Relaxed structures from a DFT study of these cases:
- bulk wurtzite AlN; stress-free
- bulk fcc Rh; stress-free
- a shorted capacitor of wurtzite AlN (0001) between Rh(111) electrodes; 8 cation planes thick, fcc Rh strained to fit the film, abrupt single-domain model

They can include metastable forms, forms that only their symmetry keeps from distorting, and reference structures, such as a clean host or a free molecule. Many lattices were held, and may come from another functional. Learned potentials proposed many of the starting structures, and made any amorphous part.

A periodic stack of film and electrode (24 Al, 24 N and 20 Rh atoms), relaxed in r2SCAN+rVV10 with its third lattice vector free:
68
Lattice="0 5.3705 0 -4.651 2.6853 0 -1.3743 -1.2629 31.1028" pbc="T T T"
N -4.71 2.681 1.9
N -1.601 2.694 1.9
N -3.148 5.37 1.898
Al -1.603 0.899 2.483
Al -3.156 3.58 2.482
Al -4.701 6.266 2.486
N -1.605 0.9 4.381
N -3.156 3.583 4.38
N -4.704 6.268 4.382
Al -4.706 2.689 4.967
Al -1.604 2.69 4.967
Al -3.154 5.373 4.967
N -4.704 2.69 6.863
N -1.604 2.69 6.864
N -3.154 5.375 6.864
Al -1.604 0.9 7.449
Al -4.704 6.271 7.449
Al -3.154 3.585 7.45
N -1.603 0.9 9.344
N -3.154 3.586 9.346
N -4.704 6.271 9.345
Al -4.705 2.691 9.931
Al -1.603 2.69 9.929
Al -3.153 5.376 9.931
N -4.704 2.692 11.828
N -1.602 2.691 11.824
N -3.152 5.377 11.826
Al -1.603 0.903 12.415
Al -3.151 3.586 12.409
Al -4.704 6.271 12.41
N -1.603 0.904 14.314
N -3.147 3.585 14.304
N -4.702 6.269 14.304
Al -4.698 2.689 14.886
Al -1.599 2.696 14.901
Al -3.155 5.372 14.893
N -4.699 2.688 16.776
N -1.595 2.695 16.81
N -3.153 5.365 16.792
Al -1.603 0.896 17.398
Al -3.158 3.568 17.434
Al -4.683 6.281 17.429
Rh -1.334 0.534 19.847
Rh -3.656 1.862 19.765
Rh -1.333 3.21 19.757
Rh -3.659 4.563 19.791
Rh -2.891 0.539 21.992
Rh -5.218 1.851 21.966
Rh -2.901 3.221 21.97
Rh -5.217 4.562 21.986
Rh -4.452 3.217 24.146
Rh -2.122 1.875 24.155
Rh -2.12 4.554 24.152
Rh -4.443 5.903 24.188
Rh -1.351 3.25 26.342
Rh -1.352 0.524 26.361
Rh -3.643 1.861 26.351
Rh -3.713 4.544 26.351
Rh -2.899 3.236 28.445
Rh -2.911 0.42 28.538
Rh -5.132 1.936 28.546
Rh -5.334 4.615 28.535
N -1.408 2.308 30.545
N -4.541 2.308 30.571
N -2.969 5.023 30.558
Al -2.973 1.429 31.099
Al -4.518 4.107 31.097
Al -1.428 4.104 31.099
